Relaxed structures from a DFT study of a Si dangling bond (backed by three Si) near the interface of Al2O3 on Si(001)

They can include metastable forms and reference structures, such as a clean host or a free molecule. Learned potentials proposed many of the starting structures, and made any amorphous part.

A reaction's end (Al54FH4O93Si104, net moment 1 μB), relaxed in r2SCAN:
256
Lattice="10.8885 0 0 0 10.8885 0 0.0498 0.3116 31.9149" pbc="T T T"
O 1.464 4.248 0.02
O 4.048 7.092 0.101
Si 0.248 5.296 0.52
Si 5.117 5.918 0.529
Si 6.013 10.432 0.488
Si 8.376 2.578 0.552
Si 7.746 8.766 0.633
Si 10.705 0.436 0.683
Si 2.574 3.193 0.688
Si 3.053 8.253 0.707
Si 6.876 1.336 1.843
Si 1.394 6.963 1.803
Si 6.818 6.974 1.834
Si 9.578 4.166 1.872
Si 9.503 9.695 1.883
Si 1.444 1.553 1.951
Si 4.115 4.342 1.981
Si 4.321 9.68 1.993
Si 2.857 0.161 3.229
Si 5.528 2.843 3.152
Si 8.221 5.594 3.159
Si 0.049 8.316 3.173
Si 8.22 0.139 3.35
Si 0.023 2.859 3.32
Si 2.721 5.664 3.31
Si 5.556 8.272 3.368
Si 6.873 4.221 4.543
Si 1.434 9.679 4.548
Si 4.171 1.542 4.6
Si 1.398 4.252 4.644
Si 9.574 6.96 4.563
Si 9.583 1.504 4.683
Si 4.122 6.963 4.673
Si 6.895 9.644 4.708
Si 5.511 5.566 5.95
Si 0.092 0.131 5.965
Si 5.508 0.164 5.991
Si 2.789 2.881 5.969
Si 8.212 2.897 5.98
Si 0.039 5.619 5.975
Si 2.767 8.345 5.981
Si 8.264 8.288 6.016
Si 1.434 1.505 7.337
Si 4.154 4.232 7.328
Si 9.578 4.251 7.344
Si 6.867 6.925 7.34
Si 1.418 6.974 7.342
Si 4.132 9.691 7.348
Si 9.631 9.672 7.344
Si 6.872 1.525 7.355
Si 2.78 0.15 8.718
Si 8.262 0.153 8.691
Si 0.055 2.869 8.69
Si 5.503 2.889 8.703
Si 2.8 5.601 8.682
Si 8.229 5.595 8.722
Si 0.08 8.331 8.72
Si 5.506 8.311 8.689
Si 4.151 1.517 10.047
Si 1.428 4.239 10.03
Si 6.896 9.671 10.036
Si 9.594 1.514 10.094
Si 6.872 4.23 10.079
Si 4.157 6.947 10.073
Si 9.592 6.985 10.061
Si 1.42 9.684 10.102
Si 5.561 0.179 11.368
Si 2.77 2.862 11.388
Si 0.068 5.612 11.378
Si 5.557 5.616 11.448
Si 2.788 8.302 11.431
Si 8.238 8.33 11.446
Si 0.057 0.153 11.483
Si 8.201 2.86 11.457
Si 4.182 4.187 12.709
Si 9.57 4.288 12.728
Si 4.225 9.69 12.677
Si 1.434 1.537 12.815
Si 1.401 6.937 12.788
Si 6.859 1.479 12.859
Si 6.929 6.968 12.859
Si 9.545 9.697 12.861
Si 2.905 0.138 14.045
Si 2.839 5.533 14.024
Si 10.886 2.945 14.084
Si 5.561 8.423 14.113
Si 5.466 2.858 14.179
Si 8.298 5.577 14.234
Si 10.905 8.292 14.169
Si 8.196 0.163 14.312
Si 4.183 6.974 15.277
Si 1.5 9.701 15.317
Si 1.471 4.201 15.39
Si 6.862 4.179 15.534
Si 4.107 1.485 15.585
Si 9.572 1.66 15.567
Si 9.609 6.965 15.69
Si 6.799 9.676 15.735
Si 0.451 0.489 16.509
Si 2.144 2.27 16.583
Si 5.702 5.865 16.637
Si 2.691 8.157 16.597
Si 0.53 5.837 16.742
Si 7.983 2.713 17.048
Si 5.611 0.426 17.081
Si 7.966 8.072 17.063
O 1.577 7.056 17.165
O 6.854 6.862 17.306
O 6.979 1.376 17.524
F 10.392 10.352 17.508
H 4.896 5.316 17.745
O 3.511 8.785 17.841
O 2.268 2.512 18.245
O 0.413 5.096 18.209
O 8.295 3.33 18.491
O 8.447 8.657 18.487
H 0.673 9.896 18.525
O 5.205 0.353 18.73
Al 1.655 0.969 19.13
Al 1.056 3.672 19.207
O 1.304 10.055 19.26
Al 7.012 0.877 19.408
Al 3.75 8.223 19.451
O 8.764 0.586 19.635
O 0.328 2.066 19.59
O 2.489 4.743 19.598
O 5.436 7.603 19.565
Al 1.147 6.055 19.75
O 5.411 4.676 19.822
O 7.909 5.599 19.861
Al 6.246 6.137 20.001
O 2.213 7.519 20.019
Al 8.613 9.622 19.96
Al 7.621 3.761 20.142
O 10.673 7.189 20.145
O 6.568 2.281 20.32
O 2.855 0.944 20.45
O 6.877 10.159 20.366
Al 4.456 11.052 20.403
Al 0.806 8.701 20.485
Al 9.843 1.608 20.592
Al 3.89 4.416 20.557
O 0.268 4.667 20.567
Al 9.085 6.621 20.713
O 4.269 9.359 20.707
O 10.145 9.596 20.834
Al 6.027 8.658 20.998
O 8.059 8.094 21.12
O 9.067 3.124 21.159
O 4.098 2.987 21.566
O 6.076 6.635 21.757
O 5.191 0.715 21.927
O 10.636 0.934 22.003
Al 2.787 1.848 22.008
O 3.41 5.471 22.002
Al 5.826 2.488 22.053
O 6.915 4.049 22.051
Al 10.421 4.421 22.133
O 1.368 9.231 22.134
O 9.067 5.676 22.238
O 1.521 3.083 22.353
Al 10.599 10.058 22.535
Al 4.64 6.458 22.748
O 6.21 9.121 22.762
O 7.349 1.655 22.898
Al 8.21 8.431 22.915
Al 6.658 10.915 22.886
Al 8.314 3.101 22.967
Al 2.166 4.615 22.958
O 0.715 5.588 23.047
Al 7.218 5.559 23.104
O 10 8.291 23.193
O 8.363 10.213 23.228
O 2.176 0.865 23.322
O 3.971 7.955 23.266
O 10.063 3.155 23.439
Al 2.429 8.775 23.427
Al 0.425 1.799 23.501
O 5.275 2.729 23.943
O 5.486 5.562 23.974
Al 10.908 6.973 23.955
O 7.647 7.131 23.967
O 10.716 10.851 24.233
O 7.944 4.328 24.31
Al 4.986 9.172 24.283
O 2.986 4.119 24.413
O 5.744 10.825 24.499
O 1.464 7.837 24.577
Al 4.743 4.2 24.699
O 3.214 9.759 24.73
Al 9.107 10.506 24.836
Al 2.166 0.452 25.089
Al 5.086 1.425 25.079
O 1.053 2.054 25.281
O 10.245 6.144 25.358
Al 8.864 5.045 25.595
O 3.459 1.58 25.702
Al 7.391 7.669 25.658
O 5.702 8.276 25.651
O 8.526 9.06 25.684
Al 2.313 3.169 25.851
O 8.555 0.629 26.184
Al 1.995 8.435 26.205
O 7.714 6.082 26.447
O 1.429 10.222 26.421
O 4.481 4.341 26.477
O 1.843 4.919 26.526
O 5.883 2.032 26.551
O 9.868 4.21 26.814
O 3.463 7.434 26.765
Al 0.276 5.735 26.916
Al 3.377 5.698 27.062
Al 7.351 1.377 27.181
O 0.793 7.516 27.179
Al 5.175 8.102 27.421
Al 8.219 9.749 27.361
O 2.722 2.896 27.735
Al 4.722 2.863 27.67
O 7.256 8.277 27.672
Al 0.405 10.855 27.739
O 9.931 9.716 27.944
Al 9.671 2.971 28.003
O 7.959 2.643 28.191
Al 7.614 6.577 28.174
O 7.044 10.883 28.204
O 10.613 1.511 28.338
O 5.654 6.538 28.265
O 4.681 9.42 28.382
O 9.438 6.873 28.523
Al 10.636 8.127 28.481
O 0.521 5.218 28.678
O 4.428 1.349 28.759
O 3.312 5.275 28.845
Al 2.698 1.535 28.942
Al 1.906 4.186 28.902
O 1.799 10.931 28.921
O 5.596 3.773 28.951
Al 5.45 10.751 29.119
O 7.961 5.217 29.298
Al 4.997 5.397 29.418
Al 7.274 3.634 29.54
Al 9.816 5.401 29.621
O 9.914 3.51 29.687
O 1.648 2.677 29.902
O 0.561 8.582 29.878
Al 10.849 2.065 30.189
Al 1.408 9.936 30.372
O 5.713 10.926 30.833
O 0.401 0.42 31.031
O 5.532 5.547 31.031
O 7.541 3.157 31.159
O 10.304 6.017 31.162
H 8.218 8.704 31.162
H 3.442 2.887 31.521
O 2.639 9.608 31.483
O 9.794 1.981 31.881

A reaction's end (Al54FH4O93Si104, net moment 1 μB), relaxed in r2SCAN under constraints:
256
Lattice="10.8885 0 0 0 10.8885 0 0.0498 0.3116 31.9149" pbc="T T T"
O 1.46 4.25 0.029
O 4.044 7.097 0.104
Si 8.374 2.584 0.55
Si 0.245 5.3 0.523
Si 5.114 5.923 0.529
Si 6.012 10.435 0.489
Si 7.745 8.768 0.634
Si 10.704 0.442 0.68
Si 2.572 3.195 0.689
Si 3.049 8.258 0.709
Si 6.876 1.339 1.843
Si 1.393 6.965 1.806
Si 6.816 6.976 1.834
Si 9.576 4.168 1.874
Si 9.503 9.699 1.881
Si 1.442 1.555 1.953
Si 4.115 4.343 1.98
Si 4.321 9.683 1.994
Si 2.855 0.163 3.231
Si 5.528 2.845 3.152
Si 8.219 5.596 3.161
Si 0.047 8.319 3.173
Si 8.22 0.14 3.349
Si 0.022 2.861 3.321
Si 2.721 5.665 3.31
Si 5.555 8.274 3.368
Si 6.873 4.221 4.544
Si 1.434 9.679 4.55
Si 4.171 1.542 4.6
Si 1.399 4.252 4.644
Si 9.574 6.962 4.564
Si 9.583 1.504 4.684
Si 4.123 6.963 4.673
Si 6.896 9.645 4.707
Si 0.093 0.13 5.968
Si 5.508 0.164 5.991
Si 2.79 2.882 5.97
Si 8.213 2.896 5.981
Si 0.04 5.619 5.975
Si 5.511 5.566 5.951
Si 2.768 8.344 5.981
Si 8.264 8.288 6.017
Si 1.436 1.505 7.337
Si 4.156 4.231 7.33
Si 9.58 4.25 7.344
Si 6.867 6.924 7.341
Si 1.421 6.971 7.342
Si 4.133 9.689 7.347
Si 9.632 9.669 7.345
Si 6.873 1.523 7.356
Si 2.782 0.148 8.717
Si 8.264 0.151 8.691
Si 0.058 2.869 8.691
Si 5.505 2.887 8.704
Si 2.803 5.599 8.685
Si 8.231 5.592 8.722
Si 0.081 8.325 8.719
Si 5.506 8.309 8.689
Si 4.153 1.515 10.047
Si 1.43 4.237 10.036
Si 6.899 9.666 10.036
Si 9.599 1.511 10.094
Si 6.876 4.227 10.08
Si 4.16 6.945 10.076
Si 9.596 6.977 10.062
Si 1.421 9.68 10.099
Si 5.564 0.177 11.367
Si 2.77 2.854 11.391
Si 0.07 5.607 11.389
Si 5.563 5.613 11.45
Si 2.785 8.301 11.43
Si 8.242 8.322 11.442
Si 0.057 0.145 11.482
Si 8.211 2.859 11.457
Si 4.183 4.183 12.703
Si 9.576 4.278 12.745
Si 4.224 9.688 12.671
Si 1.438 1.519 12.816
Si 1.396 6.946 12.795
Si 6.872 1.474 12.852
Si 6.946 6.958 12.859
Si 9.547 9.687 12.861
Si 2.84 5.535 14.012
Si 10.88 2.909 14.103
Si 5.567 8.417 14.092
Si 2.896 10.999 14.057
Si 5.482 2.855 14.161
Si 10.888 8.288 14.19
Si 8.318 5.58 14.254
Si 8.189 11.026 14.313
Si 4.19 6.977 15.252
Si 1.462 4.214 15.372
Si 1.479 9.68 15.359
Si 6.863 4.175 15.524
Si 4.135 1.48 15.564
Si 9.54 1.624 15.604
Si 9.608 6.976 15.736
Si 6.779 9.664 15.727
Si 0.603 0.664 16.364
Si 2.233 2.354 16.587
Si 5.68 5.848 16.625
Si 2.711 8.138 16.602
Si 0.539 5.829 16.76
Si 5.605 0.415 17.093
Si 7.959 2.72 17.062
O 1.68 6.958 17.139
Si 7.923 8.07 17.077
O 6.825 6.841 17.303
O 6.962 1.38 17.525
F 10.8 9.087 17.622
H 4.854 5.29 17.716
O 3.547 8.78 17.823
O 0.408 5.08 18.216
O 2.26 2.446 18.259
H 0.578 9.615 18.283
O 8.266 3.351 18.494
O 8.288 8.708 18.503
O 5.207 0.342 18.741
Al 1.612 0.925 19.209
Al 1.06 3.668 19.229
O 1.306 10.09 19.214
Al 7.001 0.887 19.423
Al 3.745 8.248 19.45
O 8.76 0.596 19.598
O 0.31 2.078 19.592
O 2.496 4.734 19.583
O 5.436 7.629 19.571
O 5.42 4.699 19.815
Al 1.146 6.069 19.758
O 7.912 5.621 19.867
Al 6.252 6.166 20
O 2.212 7.531 19.988
Al 8.596 9.637 19.968
O 10.673 7.202 20.148
Al 7.6 3.784 20.151
O 6.553 2.294 20.324
Al 0.807 8.769 20.402
O 6.876 10.207 20.441
Al 4.44 11.067 20.421
O 2.86 0.983 20.479
Al 9.824 1.615 20.589
Al 3.897 4.436 20.555
O 0.287 4.673 20.584
Al 9.09 6.644 20.723
O 4.265 9.374 20.717
O 10.129 9.615 20.826
Al 6.021 8.674 21.012
O 8.048 8.11 21.127
O 9.053 3.134 21.153
O 4.107 3.023 21.584
O 6.071 6.647 21.759
O 5.161 0.74 21.948
O 10.629 0.943 21.996
Al 2.815 1.866 22.037
O 3.399 5.494 21.993
Al 5.822 2.504 22.065
O 6.911 4.064 22.052
Al 10.417 4.438 22.141
O 1.362 9.239 22.106
O 9.066 5.689 22.242
O 1.531 3.087 22.368
Al 10.608 10.058 22.52
Al 4.632 6.474 22.747
O 6.197 9.126 22.776
O 7.341 1.666 22.893
Al 8.204 8.447 22.921
Al 6.649 10.922 22.876
Al 8.311 3.11 22.964
Al 2.165 4.627 22.958
O 0.712 5.594 23.055
Al 7.213 5.573 23.105
O 9.992 8.305 23.192
O 8.348 10.226 23.236
O 2.177 0.867 23.327
O 3.961 7.968 23.265
O 10.06 3.162 23.432
Al 2.417 8.791 23.408
Al 0.426 1.807 23.491
Al 10.902 6.986 23.949
O 5.276 2.744 23.952
O 5.48 5.576 23.973
O 7.645 7.141 23.97
O 10.718 10.857 24.223
O 7.942 4.339 24.31
Al 4.977 9.182 24.287
O 2.986 4.137 24.416
O 5.735 10.836 24.499
O 1.456 7.853 24.566
Al 4.743 4.216 24.703
O 3.2 9.759 24.739
Al 9.11 10.513 24.832
Al 2.158 0.46 25.091
Al 5.082 1.434 25.081
O 1.048 2.065 25.278
O 10.242 6.157 25.357
Al 8.861 5.059 25.594
O 3.455 1.589 25.701
Al 7.39 7.682 25.66
O 5.7 8.288 25.655
O 8.53 9.068 25.686
Al 2.31 3.177 25.847
O 8.556 0.634 26.186
Al 1.999 8.453 26.188
O 7.712 6.094 26.449
O 1.422 10.236 26.422
O 4.484 4.355 26.48
O 1.841 4.925 26.534
O 5.88 2.039 26.554
O 9.866 4.223 26.813
O 3.462 7.445 26.761
Al 0.275 5.75 26.912
Al 3.377 5.711 27.06
Al 7.351 1.387 27.18
O 0.795 7.53 27.172
Al 5.173 8.113 27.422
Al 8.221 9.762 27.359
O 2.725 2.904 27.732
Al 4.722 2.874 27.671
O 7.256 8.29 27.674
Al 0.402 10.868 27.739
Al 9.669 2.983 28.001
O 9.93 9.728 27.95
O 7.958 2.655 28.19
Al 7.614 6.59 28.175
O 7.044 10.895 28.207
O 10.613 1.524 28.338
O 5.654 6.552 28.269
O 4.679 9.43 28.385
O 9.439 6.886 28.524
Al 10.64 8.138 28.476
O 0.518 5.232 28.678
O 4.428 1.36 28.764
O 3.312 5.286 28.844
Al 2.698 1.546 28.94
Al 1.904 4.198 28.885
O 1.798 10.942 28.922
O 5.596 3.784 28.952
Al 5.45 10.761 29.119
O 7.961 5.23 29.301
Al 4.996 5.407 29.416
Al 7.276 3.646 29.539
Al 9.816 5.414 29.62
O 9.912 3.521 29.687
O 1.647 2.692 29.897
O 0.565 8.588 29.877
Al 10.85 2.077 30.184
Al 1.408 9.944 30.369
O 5.711 10.93 30.835
O 0.402 0.43 31.029
O 5.529 5.553 31.032
O 7.539 3.166 31.159
O 10.302 6.022 31.166
H 8.216 8.705 31.164
H 3.438 2.885 31.523
O 2.632 9.616 31.49
O 9.792 1.988 31.882

A reaction's end (Al54FH4O93Si104, net moment 1 μB), relaxed in r2SCAN under constraints:
256
Lattice="10.8885 0 0 0 10.8885 0 0.0498 0.3116 31.9149" pbc="T T T"
O 1.459 4.252 0.011
O 4.044 7.096 0.096
Si 8.37 2.58 0.547
Si 0.242 5.299 0.514
Si 5.113 5.922 0.526
Si 6.008 10.435 0.486
Si 7.742 8.771 0.631
Si 10.699 0.439 0.683
Si 2.569 3.198 0.683
Si 3.05 8.256 0.704
Si 6.869 1.341 1.839
Si 1.388 6.967 1.797
Si 6.813 6.979 1.83
Si 1.439 1.558 1.947
Si 9.572 4.17 1.865
Si 9.497 9.7 1.883
Si 4.11 4.347 1.977
Si 4.316 9.685 1.99
Si 5.523 2.849 3.148
Si 2.851 0.167 3.226
Si 8.216 5.599 3.155
Si 0.044 8.321 3.168
Si 8.213 0.145 3.346
Si 0.016 2.865 3.315
Si 2.715 5.67 3.305
Si 5.551 8.278 3.365
Si 6.867 4.228 4.539
Si 1.428 9.685 4.544
Si 4.165 1.548 4.595
Si 1.391 4.259 4.638
Si 9.568 6.967 4.558
Si 9.575 1.512 4.678
Si 4.115 6.971 4.668
Si 6.888 9.651 4.704
Si 5.504 5.574 5.944
Si 0.085 0.14 5.958
Si 5.501 0.172 5.987
Si 2.781 2.889 5.961
Si 8.206 2.904 5.977
Si 0.032 5.626 5.97
Si 8.258 8.296 6.009
Si 2.761 8.353 5.978
Si 1.426 1.514 7.328
Si 4.145 4.24 7.321
Si 9.572 4.26 7.34
Si 6.86 6.935 7.332
Si 1.411 6.981 7.339
Si 4.125 9.701 7.344
Si 9.623 9.683 7.336
Si 6.863 1.534 7.352
Si 2.769 0.162 8.71
Si 8.254 0.161 8.685
Si 0.051 2.878 8.683
Si 5.49 2.898 8.696
Si 2.793 5.608 8.677
Si 8.223 5.606 8.713
Si 0.072 8.344 8.71
Si 5.5 8.321 8.681
Si 4.135 1.53 10.043
Si 1.422 4.245 10.029
Si 9.583 7.001 10.05
Si 6.886 9.681 10.032
Si 9.59 1.523 10.084
Si 6.861 4.244 10.064
Si 4.153 6.956 10.062
Si 1.412 9.697 10.093
Si 5.545 0.192 11.353
Si 2.758 2.867 11.396
Si 8.192 2.873 11.43
Si 0.066 5.634 11.358
Si 5.55 5.628 11.436
Si 2.784 8.314 11.412
Si 8.225 8.335 11.438
Si 0.049 0.161 11.473
Si 4.179 4.202 12.701
Si 9.549 4.321 12.689
Si 4.218 9.695 12.665
Si 1.416 1.535 12.823
Si 6.845 1.499 12.826
Si 1.404 6.954 12.769
Si 9.535 9.706 12.845
Si 6.917 6.975 12.856
Si 10.851 2.971 14.025
Si 2.842 5.56 14.006
Si 2.895 11.015 14.034
Si 10.896 8.289 14.135
Si 5.555 8.437 14.097
Si 5.478 2.877 14.157
Si 8.289 5.586 14.213
Si 8.157 0.171 14.264
Si 1.447 4.228 15.33
Si 4.202 6.98 15.281
Si 1.485 9.665 15.316
Si 4.132 1.492 15.549
Si 9.489 1.698 15.492
Si 6.865 4.193 15.533
Si 9.612 6.966 15.657
Si 6.786 9.698 15.715
Si 0.545 0.693 16.159
Si 2.189 2.339 16.489
Si 5.745 5.903 16.634
Si 2.671 8.111 16.577
Si 0.505 5.814 16.726
Si 7.967 2.724 17.049
Si 8.004 8.114 17.013
Si 5.603 0.44 17.079
O 1.572 7.012 17.165
O 6.897 6.908 17.297
O 6.973 1.381 17.537
F 0.237 0.434 17.848
H 4.954 5.365 17.759
O 3.384 8.789 17.888
O 2.088 2.371 18.173
O 0.395 5.061 18.189
O 8.557 8.751 18.393
O 8.316 3.327 18.49
H 2.071 9.555 18.583
O 5.179 0.36 18.727
Al 1.512 0.897 19.19
Al 1.001 3.631 19.213
O 1.533 9.942 19.316
Al 7.004 0.866 19.412
O 5.455 7.593 19.535
Al 3.767 8.167 19.474
O 8.767 0.603 19.645
O 2.456 4.651 19.588
Al 1.134 6.02 19.727
O 0.339 2.081 19.782
O 5.372 4.682 19.824
O 7.906 5.586 19.864
Al 8.657 9.626 19.928
Al 6.242 6.12 20.004
O 2.239 7.44 20.027
Al 7.639 3.751 20.144
O 10.68 7.186 20.122
O 6.571 2.288 20.312
O 6.905 10.127 20.304
O 2.817 0.982 20.448
Al 4.402 11.057 20.395
Al 0.831 8.672 20.463
Al 3.863 4.396 20.562
O 0.217 4.684 20.555
Al 9.802 1.6 20.665
Al 9.107 6.591 20.714
O 4.28 9.348 20.686
O 10.211 9.635 20.787
Al 6.042 8.666 20.968
O 8.1 8.093 21.088
O 9.054 3.13 21.192
O 4.08 2.98 21.588
O 6.077 6.649 21.744
O 5.214 0.7 21.889
Al 2.726 1.881 21.997
Al 5.818 2.481 22.046
O 3.398 5.471 21.993
O 10.577 0.917 22.075
O 6.899 4.051 22.052
Al 10.432 4.403 22.147
O 1.374 9.197 22.134
O 9.066 5.665 22.248
O 1.473 3.122 22.358
Al 10.615 10.031 22.54
Al 4.64 6.454 22.733
O 6.225 9.121 22.735
O 7.347 1.655 22.892
Al 8.201 8.429 22.893
Al 6.662 10.915 22.885
Al 8.298 3.109 22.985
Al 2.16 4.63 22.971
O 0.711 5.599 23.047
Al 7.215 5.559 23.103
O 9.996 8.285 23.169
O 8.366 10.208 23.23
O 2.142 0.895 23.318
O 3.976 7.948 23.261
Al 2.429 8.755 23.431
Al 0.397 1.796 23.538
O 10.044 3.157 23.472
O 5.276 2.72 23.942
O 5.478 5.557 23.962
Al 10.899 6.975 23.955
O 7.641 7.134 23.956
O 7.923 4.331 24.32
Al 4.983 9.171 24.27
O 10.741 10.801 24.265
O 2.984 4.107 24.412
O 5.74 10.821 24.485
O 1.459 7.831 24.587
Al 4.743 4.193 24.694
O 3.213 9.773 24.696
Al 9.116 10.484 24.839
Al 2.15 0.438 25.081
Al 5.074 1.415 25.075
O 1.035 2.046 25.303
O 10.237 6.143 25.356
Al 8.858 5.043 25.596
O 5.697 8.278 25.642
O 3.445 1.57 25.691
Al 7.385 7.666 25.65
O 8.529 9.045 25.687
Al 2.309 3.158 25.854
O 8.548 0.616 26.176
Al 1.982 8.42 26.22
O 7.708 6.083 26.443
O 1.443 10.206 26.432
O 5.872 2.018 26.548
O 4.481 4.336 26.472
O 1.84 4.915 26.52
O 9.863 4.207 26.81
O 3.458 7.429 26.761
Al 0.272 5.725 26.913
Al 3.376 5.692 27.06
Al 7.346 1.369 27.173
O 0.782 7.504 27.186
Al 5.174 8.101 27.417
Al 8.216 9.743 27.36
O 2.721 2.893 27.734
Al 4.718 2.858 27.67
O 7.244 8.275 27.67
Al 0.407 10.848 27.739
O 9.928 9.711 27.942
Al 9.667 2.964 27.998
O 7.954 2.64 28.179
Al 7.605 6.575 28.171
O 7.041 10.879 28.202
O 10.609 1.504 28.334
O 5.645 6.533 28.258
O 4.675 9.419 28.375
O 9.427 6.873 28.526
Al 10.627 8.122 28.486
O 0.514 5.211 28.675
O 4.423 1.346 28.759
O 3.308 5.271 28.843
Al 2.695 1.533 28.944
O 5.591 3.77 28.948
Al 1.901 4.184 28.906
O 1.795 10.929 28.924
Al 5.446 10.747 29.117
O 7.953 5.211 29.29
Al 4.993 5.393 29.417
Al 7.271 3.627 29.533
Al 9.807 5.396 29.618
O 9.905 3.504 29.681
O 1.641 2.674 29.9
O 0.558 8.581 29.879
Al 10.842 2.061 30.188
Al 1.402 9.936 30.374
O 5.708 10.924 30.83
O 0.393 0.419 31.03
O 5.529 5.55 31.028
O 7.536 3.153 31.151
O 10.298 6.016 31.155
H 8.214 8.71 31.159
H 3.439 2.893 31.516
O 2.638 9.612 31.479
O 9.789 1.983 31.878
